Relaxed structures from a DFT study of these cases:
- solid Mo(C6H6)(CO)3; molecular crystal, 2 formula units per primitive cell
- gaseous Mo(C6H6)(CO)3; 2 formula units per primitive cell

They can include metastable forms, forms that only their symmetry keeps from distorting, and reference structures, such as a clean host or a free molecule. Many lattices were held, and may come from another functional.

The crystal (Mo(C6H6)(CO)3), relaxed in rev-vdW-DF2 with the lattice free:
{"group": "P2_1/m", "cell": {"a": 6.0, "b": 10.974, "c": 6.764, "beta": 100.56}, "sites": [["C", "2e", 0.4371, 0.25, 0.2319], ["C", "4f", 0.1657, 0.6301, 0.653], ["C", "4f", 0.1982, 0.6859, 0.1814], ["C", "4f", 0.3966, 0.185, 0.6717], ["C", "4f", 0.402, 0.6206, 0.2556], ["H", "4f", 0.0426, 0.6362, 0.1244], ["H", "4f", 0.24, 0.1358, 0.6148], ["H", "4f", 0.4008, 0.5211, 0.2571], ["Mo", "2e", 0.3323, 0.75, 0.5235], ["O", "2e", 0.2898, 0.25, 0.091], ["O", "4f", 0.064, 0.5587, 0.7315]]}

A free molecule (9 C, 6 H, 1 Mo and 3 O atoms), relaxed in rev-vdW-DF2:
19
pbc="F F F"
H 0.804 -2.298 -1.322
H -1.653 -2.013 -0.942
H 2.286 -0.275 -1.54
H -2.642 0.295 -0.778
H 1.302 2.02 -1.377
H -1.169 2.306 -0.995
O 0.678 2.483 2.525
O 2.388 -1.508 2.242
O -1.884 -1.014 2.903
C 0.466 1.545 1.859
C 1.532 -0.941 1.682
C -1.13 -0.633 2.094
C 0.372 -1.299 -1.266
C -1.012 -1.139 -1.051
C 1.214 -0.149 -1.39
C -1.574 0.173 -0.958
C 0.66 1.143 -1.298
C -0.744 1.306 -1.08
Mo 0.107 -0.003 0.694

A free molecule (9 C, 6 H, 1 Mo and 3 O atoms), relaxed in rev-vdW-DF2:
19
pbc="F F F"
H -1.893 1.818 -0.93
H 0.527 2.386 -1.271
H -2.585 -0.587 -0.746
H 2.228 0.566 -1.572
H -0.898 -2.421 -1.044
H 1.518 -1.834 -1.385
O 1.115 2.432 2.417
O 2.109 -1.802 2.303
O -2.007 -0.551 2.944
C 0.74 1.517 1.792
C 1.359 -1.119 1.721
C -1.204 -0.34 2.12
C -1.156 1.025 -1.046
C 0.215 1.341 -1.236
C -1.542 -0.337 -0.94
C 1.181 0.315 -1.41
C -0.592 -1.378 -1.111
C 0.774 -1.041 -1.3
Mo 0.11 0.007 0.694
